Relaxed structures from a DFT study of these cases:
- bulk wurtzite Al0.67Sc0.33N; ordered alloy with zigzag chains of the rarer cation, at +2% biaxial strain in its (0001) plane
- bulk fcc Pt; stress-free
- a shorted capacitor of wurtzite Al0.67Sc0.33N (0001) between Pt(111) electrodes; 8 cation planes thick, ordered alloy with zigzag chains of the rarer cation, at +2% biaxial strain, fcc Pt strained to fit the film, abrupt single-domain model

They can include metastable forms, forms that only their symmetry keeps from distorting, and reference structures, such as a clean host or a free molecule. Many lattices were held, and may come from another functional. Learned potentials proposed many of the starting structures, and made any amorphous part.

The film's bulk crystal (Al2ScN3), relaxed in r2SCAN+rVV10 with the lattice of its (001) plane held:
{"group": "Cmc2_1", "cell": {"a": 10.006, "b": 5.749, "c": 4.833}, "sites": [["Al", "8b", 0.1716, 0.1639, 0.5046], ["N", "4a", 0, 0.3074, 0.5761], ["N", "8b", 0.1816, 0.1512, 0.1145], ["Sc", "4a", 0, 0.3212, 0.0308]]}

A periodic stack of film and electrode (16 Al, 24 N, 20 Pt and 8 Sc atoms), relaxed in r2SCAN+rVV10 with its third lattice vector free:
68
Lattice="5.7491 0 0 -2.8746 5.0032 0 2.9325 1.7193 30.6809" pbc="T T T"
N 2.994 1.834 1.869
N 0.119 3.193 1.871
N 2.752 5.015 1.993
Sc -0.868 5.015 2.259
Al 4.809 1.719 2.389
Al 1.935 3.307 2.388
N 4.741 1.819 4.275
N 1.866 3.205 4.275
N -0.779 5.014 4.452
Sc 2.841 5.014 4.699
Al 2.925 1.727 4.799
Al 0.051 3.297 4.798
N 2.999 1.825 6.685
N 0.124 3.195 6.685
N 2.762 5.012 6.881
Sc -0.849 5.012 7.101
Al 4.809 1.728 7.22
Al 1.935 3.291 7.22
N 4.735 1.826 9.105
N 1.861 3.192 9.104
N -0.774 5.011 9.29
Sc 2.838 5.011 9.512
Al 2.925 1.726 9.641
Al 0.05 3.293 9.642
N 2.995 1.826 11.524
N 0.121 3.194 11.525
N 2.757 5.012 11.705
Sc -0.858 5.012 11.932
Al 4.807 1.724 12.056
Al 1.933 3.296 12.058
N 4.735 1.821 13.938
N 1.861 3.203 13.941
N -0.783 5.015 14.121
Sc 2.838 5.015 14.362
Al 2.921 1.727 14.474
Al 0.044 3.298 14.472
N 5.869 3.189 16.348
N 2.995 1.835 16.353
N 2.722 5.016 16.574
Al 4.797 1.743 16.937
Al 1.923 3.288 16.926
Sc 4.892 5.012 16.857
Pt 2.869 5.089 19.038
Pt 1.476 2.566 19.286
Pt 4.342 2.583 19.283
Pt 0.035 5.073 19.339
Pt 5.76 1.707 21.463
Pt 2.904 1.769 21.522
Pt 1.521 4.255 21.484
Pt 4.306 4.289 21.476
Pt 5.774 3.407 23.599
Pt 2.91 3.434 23.701
Pt 1.482 5.915 23.689
Pt 4.34 5.91 23.677
Pt 7.12 2.57 25.799
Pt 4.376 2.666 25.837
Pt 5.857 5.006 25.814
Pt 2.926 5.109 25.908
Pt 2.87 1.729 27.775
Pt 1.617 4.083 28.12
Pt 4.482 4.39 28.115
Pt 5.535 1.704 28.215
N 1.876 3.609 30.143
N 4.748 4.853 30.141
Sc 2.906 1.729 30.422
N 5.094 1.731 30.364
Al 5.844 3.437 30.661
Al 2.969 5.027 30.666
